Relaxed structures from a DFT study of an adlayer of atomic Rh on Si-terminated MnP-type RhSi(011) (axes b < a < c)

They can include metastable forms and reference structures, such as a clean host or a free molecule. Learned potentials proposed many of the starting structures, and made any amorphous part.

A slab (Rh56Si48), relaxed in rev-vdW-DF2 with the first 48 atoms held:
104
Lattice="13.2151 0 0 -5.5688 11.9845 0 0 0 22.5" pbc="T T F"
Si 12.645 1.027 6
Si 5.431 1.414 6
Si 7.949 4.023 6
Si 0.735 4.41 6
Si 3.253 7.019 6
Si 9.255 7.406 6
Si -1.443 10.016 6
Si 4.559 10.403 6
Rh 10.353 0.718 6.726
Rh 1.421 2.201 6.726
Rh 5.657 3.714 6.726
Rh 9.94 5.197 6.726
Rh 0.961 6.71 6.726
Rh 5.244 8.194 6.726
Rh -3.735 9.707 6.726
Rh 0.548 11.19 6.726
Rh 3.475 0.243 6.992
Rh 7.711 1.756 6.992
Rh -1.221 3.239 6.992
Rh 3.015 4.752 6.992
Rh 7.298 6.235 6.992
Rh -1.681 7.748 6.992
Rh 2.602 9.231 6.992
Rh 6.838 10.744 6.992
Si 3.701 2.543 7.718
Si 9.702 2.93 7.718
Si -0.995 5.539 7.718
Si 5.006 5.926 7.718
Si 7.524 8.535 7.718
Si 0.31 8.922 7.718
Si 2.828 11.531 7.718
Si -4.386 11.918 7.718
Si 0.161 2.173 8.795
Si 6.162 2.559 8.795
Si 8.68 5.169 8.795
Si 1.466 5.556 8.795
Si 3.984 8.165 8.795
Si -3.23 8.552 8.795
Si -0.712 11.161 8.795
Si 5.289 11.548 8.795
Rh 6.848 0.35 9.521
Rh 11.084 1.863 9.521
Rh 2.152 3.346 9.521
Rh 6.388 4.859 9.521
Rh -2.544 6.343 9.521
Rh 1.692 7.856 9.521
Rh 5.975 9.339 9.521
Rh -3.004 10.852 9.521
Rh 8.051 7.394 9.739
Rh -0.949 8.92 9.712
Rh 4.211 1.384 9.775
Rh 8.455 2.932 9.762
Rh -0.485 4.389 9.755
Rh 3.759 5.934 9.751
Rh 3.344 10.37 9.766
Rh 7.59 11.946 9.76
Si -0.263 6.724 10.438
Si 8.228 9.757 10.431
Si 9.132 0.698 10.488
Si 4.44 3.708 10.478
Si 10.455 4.057 10.545
Si 5.773 7.077 10.504
Si 1.047 10.059 10.546
Si 1.96 1.046 10.628
Si 11.712 0.789 11.649
Si 0.875 3.373 11.575
Si 9.414 6.354 11.568
Si 2.223 6.744 11.58
Si 4.76 9.392 11.613
Si -2.373 9.794 11.558
Si 5.598 0.435 11.662
Si 6.924 3.732 11.669
Rh 2.918 4.529 12.136
Rh -1.741 7.536 12.11
Rh 7.709 1.535 12.247
Rh 6.822 10.571 12.227
Rh 7.071 6.064 12.278
Rh 8.766 8.55 12.311
Rh 2.457 9.066 12.314
Rh 3.311 0.113 12.428
Rh -1.424 3.133 12.376
Rh 0.175 5.562 12.425
Rh 4.963 2.581 12.464
Rh 9.15 4.135 12.534
Rh 4.455 7.081 12.46
Rh 0.658 1.127 12.61
Rh -0.113 10.177 12.632
Rh 4.173 11.619 12.562
Si 9.916 1.92 13.109
Si 1.883 11.29 13.107
Si 5.226 4.917 13.287
Si -4.288 10.887 13.438
Si -1.975 5.219 13.491
Si 0.415 7.999 13.478
Si 2.852 2.176 13.569
Si 6.732 8.012 13.556
Rh 1.049 3.548 13.914
Rh 2.147 6.545 13.93
Rh 9.38 6.589 13.932
Rh 4.903 9.249 13.936
Rh -2.44 9.477 13.876
Rh 3.621 4.115 14.659
Rh -1.207 7.005 14.718
Rh 8.229 9.127 14.826

A slab (Rh60Si48), relaxed in rev-vdW-DF2 with the first 48 atoms held:
108
Lattice="13.2151 0 0 -5.5688 11.9845 0 0 0 22.5" pbc="T T F"
Si 12.645 1.027 6
Si 5.431 1.414 6
Si 7.949 4.023 6
Si 0.735 4.41 6
Si 3.253 7.019 6
Si 9.255 7.406 6
Si -1.443 10.016 6
Si 4.559 10.403 6
Rh 10.353 0.718 6.726
Rh 1.421 2.201 6.726
Rh 5.657 3.714 6.726
Rh 9.94 5.197 6.726
Rh 0.961 6.71 6.726
Rh 5.244 8.194 6.726
Rh -3.735 9.707 6.726
Rh 0.548 11.19 6.726
Rh 3.475 0.243 6.992
Rh 7.711 1.756 6.992
Rh -1.221 3.239 6.992
Rh 3.015 4.752 6.992
Rh 7.298 6.235 6.992
Rh -1.681 7.748 6.992
Rh 2.602 9.231 6.992
Rh 6.838 10.744 6.992
Si 3.701 2.543 7.718
Si 9.702 2.93 7.718
Si -0.995 5.539 7.718
Si 5.006 5.926 7.718
Si 7.524 8.535 7.718
Si 0.31 8.922 7.718
Si 2.828 11.531 7.718
Si -4.386 11.918 7.718
Si 0.161 2.173 8.795
Si 6.162 2.559 8.795
Si 8.68 5.169 8.795
Si 1.466 5.556 8.795
Si 3.984 8.165 8.795
Si -3.23 8.552 8.795
Si -0.712 11.161 8.795
Si 5.289 11.548 8.795
Rh 6.848 0.35 9.521
Rh 11.084 1.863 9.521
Rh 2.152 3.346 9.521
Rh 6.388 4.859 9.521
Rh -2.544 6.343 9.521
Rh 1.692 7.856 9.521
Rh 5.975 9.339 9.521
Rh -3.004 10.852 9.521
Rh 4.229 1.391 9.75
Rh 3.754 5.935 9.742
Rh 8.058 7.397 9.745
Rh -0.949 8.919 9.749
Rh 7.573 11.92 9.749
Rh 8.454 2.922 9.771
Rh -0.472 4.412 9.783
Rh 3.353 10.387 9.768
Si 8.234 9.748 10.442
Si 1.988 1.058 10.506
Si 4.453 3.69 10.499
Si 10.424 4.09 10.542
Si -0.278 6.734 10.499
Si 5.775 7.083 10.458
Si 9.109 0.695 10.551
Si 1.068 10.052 10.559
Si 11.626 0.701 11.566
Si 0.887 3.345 11.597
Si 9.388 6.349 11.606
Si 2.207 6.769 11.552
Si 4.782 9.351 11.631
Si -2.416 9.792 11.591
Si 5.608 0.461 11.685
Si 6.931 3.698 11.697
Rh 2.898 4.525 12.085
Rh 11.78 3.002 12.171
Rh 7.028 5.981 12.168
Rh -1.749 7.527 12.211
Rh 3.32 0.154 12.325
Rh 7.739 1.524 12.322
Rh 8.839 8.577 12.31
Rh 2.498 9.121 12.339
Rh 6.837 10.554 12.296
Rh 0.227 5.493 12.433
Rh 4.454 7.062 12.398
Rh 0.684 1.068 12.455
Rh 4.941 2.624 12.554
Rh 9.177 4.13 12.581
Rh -0.145 10.147 12.613
Rh 4.169 11.493 12.594
Si 1.848 11.274 13.133
Si 2.647 2.308 13.421
Si 5.007 4.87 13.419
Si 9.753 1.974 13.522
Si -4.31 10.986 13.483
Si -1.936 5.386 13.661
Si 0.167 7.994 13.708
Rh 11.712 0.854 13.942
Rh 2.149 6.815 13.873
Rh 5.212 9.077 13.925
Rh -2.499 9.683 13.946
Rh 9.094 6.56 13.984
Rh 0.514 3.215 14.076
Si 6.712 7.199 14.158
Rh 7.907 9.144 14.65
Rh 2.923 4.333 14.681
Rh 11.118 3.415 14.782
Rh -1.734 7.354 14.948
Rh 0.159 5.55 15.049
Rh 4.667 6.486 15.008

A slab (Rh60Si48), relaxed in rev-vdW-DF2 with the first 48 atoms held:
108
Lattice="13.2151 0 0 -5.5688 11.9845 0 0 0 22.5" pbc="T T F"
Si 12.645 1.027 6
Si 5.431 1.414 6
Si 7.949 4.023 6
Si 0.735 4.41 6
Si 3.253 7.019 6
Si 9.255 7.406 6
Si -1.443 10.016 6
Si 4.559 10.403 6
Rh 10.353 0.718 6.726
Rh 1.421 2.201 6.726
Rh 5.657 3.714 6.726
Rh 9.94 5.197 6.726
Rh 0.961 6.71 6.726
Rh 5.244 8.194 6.726
Rh -3.735 9.707 6.726
Rh 0.548 11.19 6.726
Rh 3.475 0.243 6.992
Rh 7.711 1.756 6.992
Rh -1.221 3.239 6.992
Rh 3.015 4.752 6.992
Rh 7.298 6.235 6.992
Rh -1.681 7.748 6.992
Rh 2.602 9.231 6.992
Rh 6.838 10.744 6.992
Si 3.701 2.543 7.718
Si 9.702 2.93 7.718
Si -0.995 5.539 7.718
Si 5.006 5.926 7.718
Si 7.524 8.535 7.718
Si 0.31 8.922 7.718
Si 2.828 11.531 7.718
Si -4.386 11.918 7.718
Si 0.161 2.173 8.795
Si 6.162 2.559 8.795
Si 8.68 5.169 8.795
Si 1.466 5.556 8.795
Si 3.984 8.165 8.795
Si -3.23 8.552 8.795
Si -0.712 11.161 8.795
Si 5.289 11.548 8.795
Rh 6.848 0.35 9.521
Rh 11.084 1.863 9.521
Rh 2.152 3.346 9.521
Rh 6.388 4.859 9.521
Rh -2.544 6.343 9.521
Rh 1.692 7.856 9.521
Rh 5.975 9.339 9.521
Rh -3.004 10.852 9.521
Rh 8.048 7.393 9.732
Rh 4.213 1.391 9.784
Rh 8.469 2.947 9.753
Rh -0.482 4.393 9.777
Rh 3.761 5.924 9.763
Rh -0.946 8.934 9.758
Rh 3.337 10.38 9.754
Rh 7.584 11.921 9.752
Si 9.138 0.716 10.465
Si 4.429 3.695 10.507
Si 10.468 4.084 10.55
Si -0.303 6.735 10.493
Si 5.779 7.093 10.463
Si 8.265 9.703 10.526
Si 1.952 1.037 10.606
Si 1.053 10.059 10.552
Si 5.558 0.365 11.612
Si 11.633 0.759 11.591
Si 0.861 3.318 11.583
Si 6.926 3.773 11.599
Si 9.442 6.487 11.577
Si 2.24 6.693 11.567
Si 4.739 9.344 11.566
Si -2.474 9.819 11.698
Rh 7.609 1.534 12.077
Rh 2.877 4.47 12.164
Rh 7.128 6.121 12.175
Rh 6.731 10.558 12.179
Rh -1.718 7.579 12.274
Rh 2.417 9.022 12.28
Rh 11.77 3.104 12.386
Rh 4.471 7.068 12.395
Rh 4.036 11.484 12.43
Rh 3.287 0.176 12.479
Rh 9.107 4.154 12.479
Rh 0.247 5.535 12.452
Rh -0.242 10.068 12.533
Rh 0.605 1.114 12.585
Rh 5.031 2.676 12.589
Rh 8.794 8.656 12.593
Si 0.461 7.86 13.309
Si 5.235 4.936 13.406
Si -1.929 5.268 13.363
Si -4.204 10.937 13.358
Si 1.922 10.918 13.526
Si 9.619 2.126 13.564
Si 2.908 2.214 13.647
Rh 5.899 0.506 13.937
Rh 11.395 0.698 13.933
Rh 1.016 3.423 13.948
Rh 9.375 6.381 13.947
Rh 4.87 9.292 13.893
Rh 2.316 6.61 13.967
Si 6.809 7.879 13.952
Rh 7.345 2.874 14.314
Rh 7.132 5.317 14.735
Rh 7.392 10.023 14.699
Rh 8.547 0.515 14.79
Rh 3.523 4.245 14.77
Rh 4.919 6.747 14.941

A slab (Rh60Si48), relaxed in rev-vdW-DF2 with the first 48 atoms held:
108
Lattice="13.2151 0 0 -5.5688 11.9845 0 0 0 22.5" pbc="T T F"
Si 12.645 1.027 6
Si 5.431 1.414 6
Si 7.949 4.023 6
Si 0.735 4.41 6
Si 3.253 7.019 6
Si 9.255 7.406 6
Si -1.443 10.016 6
Si 4.559 10.403 6
Rh 10.353 0.718 6.726
Rh 1.421 2.201 6.726
Rh 5.657 3.714 6.726
Rh 9.94 5.197 6.726
Rh 0.961 6.71 6.726
Rh 5.244 8.194 6.726
Rh -3.735 9.707 6.726
Rh 0.548 11.19 6.726
Rh 3.475 0.243 6.992
Rh 7.711 1.756 6.992
Rh -1.221 3.239 6.992
Rh 3.015 4.752 6.992
Rh 7.298 6.235 6.992
Rh -1.681 7.748 6.992
Rh 2.602 9.231 6.992
Rh 6.838 10.744 6.992
Si 3.701 2.543 7.718
Si 9.702 2.93 7.718
Si -0.995 5.539 7.718
Si 5.006 5.926 7.718
Si 7.524 8.535 7.718
Si 0.31 8.922 7.718
Si 2.828 11.531 7.718
Si -4.386 11.918 7.718
Si 0.161 2.173 8.795
Si 6.162 2.559 8.795
Si 8.68 5.169 8.795
Si 1.466 5.556 8.795
Si 3.984 8.165 8.795
Si -3.23 8.552 8.795
Si -0.712 11.161 8.795
Si 5.289 11.548 8.795
Rh 6.848 0.35 9.521
Rh 11.084 1.863 9.521
Rh 2.152 3.346 9.521
Rh 6.388 4.859 9.521
Rh -2.544 6.343 9.521
Rh 1.692 7.856 9.521
Rh 5.975 9.339 9.521
Rh -3.004 10.852 9.521
Rh -0.486 4.4 9.749
Rh 8.054 7.404 9.741
Rh -0.952 8.92 9.717
Rh 4.223 1.395 9.764
Rh 8.45 2.929 9.765
Rh 3.749 5.927 9.754
Rh 3.34 10.387 9.778
Rh 7.587 11.927 9.76
Si 5.772 7.081 10.45
Si 9.108 0.718 10.515
Si 4.439 3.701 10.514
Si 10.416 4.092 10.549
Si -0.273 6.724 10.464
Si 8.267 9.719 10.466
Si 1.037 10.068 10.549
Si 1.962 1.069 10.573
Si 11.659 0.714 11.61
Si 0.88 3.4 11.577
Si 9.445 6.394 11.585
Si 2.212 6.756 11.58
Si 4.729 9.304 11.566
Si -2.409 9.797 11.602
Si 5.623 0.486 11.681
Si 6.958 3.74 11.676
Rh 7.127 6.078 12.122
Rh -1.743 7.578 12.148
Rh -1.421 3.055 12.169
Rh 2.886 4.502 12.165
Rh 6.761 10.482 12.158
Rh 7.756 1.547 12.322
Rh 2.431 9.099 12.342
Rh 3.317 0.163 12.37
Rh 4.448 7.017 12.381
Rh 4.984 2.646 12.537
Rh 0.211 5.606 12.478
Rh 8.738 8.564 12.459
Rh 4.126 11.488 12.508
Rh 0.67 1.131 12.57
Rh 9.169 4.119 12.612
Rh -0.156 10.185 12.616
Si 1.84 11.309 13.135
Si 9.907 1.894 13.442
Si 2.747 2.276 13.475
Si 5.266 4.887 13.478
Si 0.477 8.015 13.47
Si -4.224 10.993 13.463
Si -1.818 5.028 13.714
Rh 9.548 6.492 13.937
Si 6.85 7.726 13.939
Rh 4.993 9.199 13.871
Rh 11.716 0.417 14.026
Rh 0.816 3.504 13.985
Rh 2.285 6.634 13.966
Rh -2.484 9.525 13.954
Rh 3.409 4.221 14.729
Rh 7.181 5.537 14.713
Rh -1.123 6.998 14.721
Rh 7.464 9.868 14.706
Rh 11.387 3.039 14.819
Rh 4.792 6.708 14.937

A slab (Rh60Si48), relaxed in rev-vdW-DF2 with the first 48 atoms held:
108
Lattice="13.2151 0 0 -5.5688 11.9845 0 0 0 22.5" pbc="T T F"
Si 12.645 1.027 6
Si 5.431 1.414 6
Si 7.949 4.023 6
Si 0.735 4.41 6
Si 3.253 7.019 6
Si 9.255 7.406 6
Si -1.443 10.016 6
Si 4.559 10.403 6
Rh 10.353 0.718 6.726
Rh 1.421 2.201 6.726
Rh 5.657 3.714 6.726
Rh 9.94 5.197 6.726
Rh 0.961 6.71 6.726
Rh 5.244 8.194 6.726
Rh -3.735 9.707 6.726
Rh 0.548 11.19 6.726
Rh 3.475 0.243 6.992
Rh 7.711 1.756 6.992
Rh -1.221 3.239 6.992
Rh 3.015 4.752 6.992
Rh 7.298 6.235 6.992
Rh -1.681 7.748 6.992
Rh 2.602 9.231 6.992
Rh 6.838 10.744 6.992
Si 3.701 2.543 7.718
Si 9.702 2.93 7.718
Si -0.995 5.539 7.718
Si 5.006 5.926 7.718
Si 7.524 8.535 7.718
Si 0.31 8.922 7.718
Si 2.828 11.531 7.718
Si -4.386 11.918 7.718
Si 0.161 2.173 8.795
Si 6.162 2.559 8.795
Si 8.68 5.169 8.795
Si 1.466 5.556 8.795
Si 3.984 8.165 8.795
Si -3.23 8.552 8.795
Si -0.712 11.161 8.795
Si 5.289 11.548 8.795
Rh 6.848 0.35 9.521
Rh 11.084 1.863 9.521
Rh 2.152 3.346 9.521
Rh 6.388 4.859 9.521
Rh -2.544 6.343 9.521
Rh 1.692 7.856 9.521
Rh 5.975 9.339 9.521
Rh -3.004 10.852 9.521
Rh 8.056 7.411 9.747
Rh -0.944 8.921 9.727
Rh 4.207 1.393 9.777
Rh 8.465 2.942 9.774
Rh -0.478 4.404 9.758
Rh 3.754 5.927 9.757
Rh 3.341 10.378 9.761
Rh 7.58 11.921 9.756
Si 9.156 0.691 10.493
Si 4.423 3.712 10.494
Si 10.479 4.09 10.517
Si -0.294 6.729 10.504
Si 5.778 7.088 10.463
Si 8.226 9.731 10.533
Si 1.936 1.057 10.599
Si 1.051 10.05 10.575
Si 5.543 0.343 11.605
Si 11.621 0.758 11.609
Si 0.874 3.372 11.567
Si 6.909 3.718 11.619
Si 9.468 6.405 11.568
Si 2.225 6.712 11.583
Si 4.748 9.309 11.596
Si -2.429 9.779 11.601
Rh 7.61 1.447 12.095
Rh 7.122 6.06 12.134
Rh 2.875 4.482 12.159
Rh -1.708 7.619 12.248
Rh -1.398 3.092 12.255
Rh 2.428 9.047 12.307
Rh 6.774 10.596 12.283
Rh 3.294 0.145 12.4
Rh 9.123 4.132 12.417
Rh 4.465 7.012 12.385
Rh 4.959 2.608 12.522
Rh 0.201 5.554 12.497
Rh 8.75 8.534 12.505
Rh 4.1 11.446 12.493
Rh 0.614 1.137 12.596
Rh -0.227 10.08 12.618
Si 0.45 7.877 13.352
Si -4.398 10.965 13.409
Si 1.968 11.098 13.41
Si 5.438 4.826 13.545
Si 2.836 2.183 13.588
Si 9.361 2.039 13.692
Si -1.827 4.971 13.678
Si 6.872 7.793 13.828
Rh 11.32 0.929 13.929
Rh 0.962 3.462 13.941
Rh 9.64 6.441 13.896
Rh 5.01 9.129 13.901
Rh 5.873 0.483 13.953
Rh 2.293 6.584 13.976
Rh -2.62 9.722 13.966
Rh 7.133 3.068 14.139
Rh 3.529 4.182 14.708
Rh 7.365 5.587 14.811
Rh 4.926 6.641 14.921
Rh 9.658 3.94 14.996

A slab (Rh64Si48), relaxed in rev-vdW-DF2 with the first 48 atoms held:
112
Lattice="13.2151 0 0 -5.5688 11.9845 0 0 0 22.5" pbc="T T F"
Si 12.645 1.027 6
Si 5.431 1.414 6
Si 7.949 4.023 6
Si 0.735 4.41 6
Si 3.253 7.019 6
Si 9.255 7.406 6
Si -1.443 10.016 6
Si 4.559 10.403 6
Rh 10.353 0.718 6.726
Rh 1.421 2.201 6.726
Rh 5.657 3.714 6.726
Rh 9.94 5.197 6.726
Rh 0.961 6.71 6.726
Rh 5.244 8.194 6.726
Rh -3.735 9.707 6.726
Rh 0.548 11.19 6.726
Rh 3.475 0.243 6.992
Rh 7.711 1.756 6.992
Rh -1.221 3.239 6.992
Rh 3.015 4.752 6.992
Rh 7.298 6.235 6.992
Rh -1.681 7.748 6.992
Rh 2.602 9.231 6.992
Rh 6.838 10.744 6.992
Si 3.701 2.543 7.718
Si 9.702 2.93 7.718
Si -0.995 5.539 7.718
Si 5.006 5.926 7.718
Si 7.524 8.535 7.718
Si 0.31 8.922 7.718
Si 2.828 11.531 7.718
Si -4.386 11.918 7.718
Si 0.161 2.173 8.795
Si 6.162 2.559 8.795
Si 8.68 5.169 8.795
Si 1.466 5.556 8.795
Si 3.984 8.165 8.795
Si -3.23 8.552 8.795
Si -0.712 11.161 8.795
Si 5.289 11.548 8.795
Rh 6.848 0.35 9.521
Rh 11.084 1.863 9.521
Rh 2.152 3.346 9.521
Rh 6.388 4.859 9.521
Rh -2.544 6.343 9.521
Rh 1.692 7.856 9.521
Rh 5.975 9.339 9.521
Rh -3.004 10.852 9.521
Rh 4.22 1.41 9.749
Rh -0.464 4.401 9.74
Rh 3.755 5.941 9.74
Rh 8.447 2.944 9.765
Rh 8.03 7.38 9.799
Rh -0.921 8.938 9.761
Rh 3.332 10.377 9.791
Rh 7.583 11.926 9.773
Si 9.11 0.724 10.478
Si 1.935 1.112 10.48
Si 4.403 3.749 10.481
Si 10.475 4.09 10.476
Si -0.241 6.711 10.476
Si 8.275 9.682 10.49
Si 5.754 7.045 10.632
Si 1.079 10.046 10.618
Si 5.582 0.409 11.573
Si 11.592 0.707 11.617
Si 0.948 3.378 11.589
Si 6.891 3.746 11.594
Si 9.399 6.303 11.602
Si 2.263 6.798 11.614
Si 4.675 9.355 11.617
Si -2.455 9.727 11.617
Rh -1.393 3.04 12.138
Rh -1.793 7.503 12.081
Rh 6.736 10.457 12.121
Rh 3.268 0.084 12.156
Rh 7.567 1.491 12.159
Rh 2.946 4.617 12.211
Rh 0.603 1.074 12.422
Rh 9.145 4.009 12.406
Rh 7.132 6.098 12.439
Rh 4.877 2.606 12.462
Rh 0.212 5.509 12.46
Rh 2.416 9.142 12.492
Rh 4.032 11.612 12.515
Rh 8.852 8.59 12.575
Rh -0.278 10.157 12.583
Rh 4.467 7.112 12.665
Si -4.175 10.929 13.398
Si 5.148 4.929 13.467
Si 10.039 1.874 13.583
Si 0.191 8.066 13.569
Si 6.691 8.085 13.612
Si 1.865 11.225 13.567
Si -1.83 4.701 13.776
Rh 1.11 3.352 13.926
Rh 9.695 6.326 13.928
Rh 5.535 0.552 13.997
Si 2.939 1.719 13.95
Rh 6.976 3.546 13.98
Rh 2.004 6.71 13.951
Rh 4.97 9.541 13.965
Rh 11.755 0.151 14.123
Rh -2.132 8.827 14.318
Rh 8.152 1.17 14.74
Rh 3.598 3.792 14.728
Rh -2.282 11.299 14.738
Rh -1.202 2.602 14.841
Rh -0.897 6.504 14.832
Rh 7.546 9.943 14.799
Rh 1.012 0.75 15.011
Rh 9.528 3.715 14.972

A slab (Rh64Si48), relaxed in rev-vdW-DF2 with the first 48 atoms held:
112
Lattice="13.2151 0 0 -5.5688 11.9845 0 0 0 22.5" pbc="T T F"
Si 12.645 1.027 6
Si 5.431 1.414 6
Si 7.949 4.023 6
Si 0.735 4.41 6
Si 3.253 7.019 6
Si 9.255 7.406 6
Si -1.443 10.016 6
Si 4.559 10.403 6
Rh 10.353 0.718 6.726
Rh 1.421 2.201 6.726
Rh 5.657 3.714 6.726
Rh 9.94 5.197 6.726
Rh 0.961 6.71 6.726
Rh 5.244 8.194 6.726
Rh -3.735 9.707 6.726
Rh 0.548 11.19 6.726
Rh 3.475 0.243 6.992
Rh 7.711 1.756 6.992
Rh -1.221 3.239 6.992
Rh 3.015 4.752 6.992
Rh 7.298 6.235 6.992
Rh -1.681 7.748 6.992
Rh 2.602 9.231 6.992
Rh 6.838 10.744 6.992
Si 3.701 2.543 7.718
Si 9.702 2.93 7.718
Si -0.995 5.539 7.718
Si 5.006 5.926 7.718
Si 7.524 8.535 7.718
Si 0.31 8.922 7.718
Si 2.828 11.531 7.718
Si -4.386 11.918 7.718
Si 0.161 2.173 8.795
Si 6.162 2.559 8.795
Si 8.68 5.169 8.795
Si 1.466 5.556 8.795
Si 3.984 8.165 8.795
Si -3.23 8.552 8.795
Si -0.712 11.161 8.795
Si 5.289 11.548 8.795
Rh 6.848 0.35 9.521
Rh 11.084 1.863 9.521
Rh 2.152 3.346 9.521
Rh 6.388 4.859 9.521
Rh -2.544 6.343 9.521
Rh 1.692 7.856 9.521
Rh 5.975 9.339 9.521
Rh -3.004 10.852 9.521
Rh -0.475 4.402 9.748
Rh 3.748 5.928 9.732
Rh 8.037 7.393 9.741
Rh -0.941 8.937 9.739
Rh 4.216 1.393 9.774
Rh 8.453 2.942 9.775
Rh 3.336 10.378 9.791
Rh 7.591 11.943 9.784
Si 9.137 0.712 10.471
Si 4.419 3.729 10.462
Si 10.459 4.101 10.491
Si -0.278 6.743 10.46
Si 5.725 7.082 10.545
Si 8.269 9.706 10.473
Si 1.978 1.08 10.556
Si 1.066 10.037 10.615
Si 5.559 0.379 11.601
Si 11.6 0.714 11.634
Si 0.915 3.402 11.576
Si 6.877 3.697 11.628
Si 9.435 6.349 11.58
Si 2.256 6.747 11.606
Si 4.713 9.314 11.614
Si -2.463 9.757 11.608
Rh 7.591 1.456 12.119
Rh 7.12 6.034 12.138
Rh 6.741 10.459 12.124
Rh -1.429 3.081 12.169
Rh 2.926 4.546 12.162
Rh -1.76 7.574 12.171
Rh 3.286 0.104 12.394
Rh 0.583 1.127 12.43
Rh 9.115 4.034 12.421
Rh 0.151 5.563 12.437
Rh 8.726 8.5 12.447
Rh 2.44 9.062 12.427
Rh 4.869 2.618 12.488
Rh 4.064 11.56 12.504
Rh 4.498 7.035 12.607
Rh -0.216 10.101 12.633
Si 0.416 7.926 13.434
Si 10.051 1.9 13.531
Si 5.323 4.91 13.553
Si 1.93 11.079 13.584
Si -4.278 11.174 13.687
Si 2.784 1.961 13.836
Si 6.676 7.752 13.777
Rh 1.015 3.561 13.938
Si -1.804 4.794 13.875
Rh 9.594 6.369 13.916
Rh 5.026 9.444 13.931
Rh 5.769 0.567 13.956
Rh 2.134 6.454 13.97
Rh -2.616 9.581 13.954
Rh 7.022 3.17 14.104
Rh 11.77 0.076 14.156
Rh 8.369 0.952 14.744
Rh 3.587 3.958 14.711
Rh -1.126 6.85 14.724
Rh 7.553 9.709 14.728
Rh 11.933 2.603 14.842
Rh 7.221 5.678 14.809
Rh 9.496 3.777 14.991
Rh 0.957 1.046 15.082

A slab (Rh64Si48), relaxed in rev-vdW-DF2 with the first 48 atoms held:
112
Lattice="13.2151 0 0 -5.5688 11.9845 0 0 0 22.5" pbc="T T F"
Si 12.645 1.027 6
Si 5.431 1.414 6
Si 7.949 4.023 6
Si 0.735 4.41 6
Si 3.253 7.019 6
Si 9.255 7.406 6
Si -1.443 10.016 6
Si 4.559 10.403 6
Rh 10.353 0.718 6.726
Rh 1.421 2.201 6.726
Rh 5.657 3.714 6.726
Rh 9.94 5.197 6.726
Rh 0.961 6.71 6.726
Rh 5.244 8.194 6.726
Rh -3.735 9.707 6.726
Rh 0.548 11.19 6.726
Rh 3.475 0.243 6.992
Rh 7.711 1.756 6.992
Rh -1.221 3.239 6.992
Rh 3.015 4.752 6.992
Rh 7.298 6.235 6.992
Rh -1.681 7.748 6.992
Rh 2.602 9.231 6.992
Rh 6.838 10.744 6.992
Si 3.701 2.543 7.718
Si 9.702 2.93 7.718
Si -0.995 5.539 7.718
Si 5.006 5.926 7.718
Si 7.524 8.535 7.718
Si 0.31 8.922 7.718
Si 2.828 11.531 7.718
Si -4.386 11.918 7.718
Si 0.161 2.173 8.795
Si 6.162 2.559 8.795
Si 8.68 5.169 8.795
Si 1.466 5.556 8.795
Si 3.984 8.165 8.795
Si -3.23 8.552 8.795
Si -0.712 11.161 8.795
Si 5.289 11.548 8.795
Rh 6.848 0.35 9.521
Rh 11.084 1.863 9.521
Rh 2.152 3.346 9.521
Rh 6.388 4.859 9.521
Rh -2.544 6.343 9.521
Rh 1.692 7.856 9.521
Rh 5.975 9.339 9.521
Rh -3.004 10.852 9.521
Rh 4.22 1.387 9.75
Rh 3.753 5.9 9.74
Rh -0.949 8.921 9.737
Rh 7.587 11.915 9.747
Rh 8.448 2.925 9.772
Rh -0.461 4.41 9.755
Rh 8.059 7.407 9.756
Rh 3.359 10.412 9.76
Si 9.12 0.733 10.528
Si 10.446 4.089 10.492
Si -0.265 6.725 10.485
Si 5.742 7.086 10.469
Si 8.288 9.709 10.487
Si 1.036 10.093 10.531
Si 2.003 1.035 10.556
Si 4.459 3.663 10.568
Si 5.57 0.394 11.606
Si 11.654 0.745 11.57
Si 0.899 3.314 11.609
Si 6.901 3.733 11.641
Si 9.413 6.324 11.636
Si 2.224 6.702 11.57
Si 4.733 9.32 11.625
Si -2.439 9.802 11.604
Rh 2.937 4.504 12.149
Rh 7.092 6.039 12.123
Rh -1.772 7.501 12.139
Rh 2.41 9.029 12.126
Rh 6.809 10.497 12.147
Rh 7.61 1.54 12.223
Rh 11.792 3.054 12.166
Rh 3.383 0.184 12.446
Rh 0.254 5.466 12.408
Rh 8.794 8.466 12.428
Rh 4.169 11.492 12.435
Rh 0.708 1.032 12.517
Rh 4.491 7.062 12.501
Rh 9.217 4.063 12.559
Rh -0.245 9.991 12.558
Rh 4.975 2.613 12.697
Si 2.61 2.381 13.514
Si -1.98 5.21 13.543
Si 6.523 8.47 13.526
Si 9.663 1.916 13.632
Si 4.689 4.924 13.823
Si 0.016 7.877 13.752
Si 2.243 10.791 13.788
Si -4.628 10.944 13.795
Rh 5.992 0.182 13.892
Rh 11.698 0.961 13.945
Rh 2.138 6.962 13.903
Rh -2.63 9.822 13.929
Rh 6.931 4.115 14.037
Rh 0.407 3.203 14.075
Rh 4.216 9.222 14.11
Rh 8.764 6.193 14.176
Rh 6.186 6.554 14.711
Rh 2.615 4.447 14.805
Rh -2.213 7.287 14.758
Rh 7.711 1.847 14.863
Rh 6.447 10.493 14.856
Rh -0.064 5.701 14.964
Rh 8.399 8.663 15.033
Rh 3.947 11.795 15.056
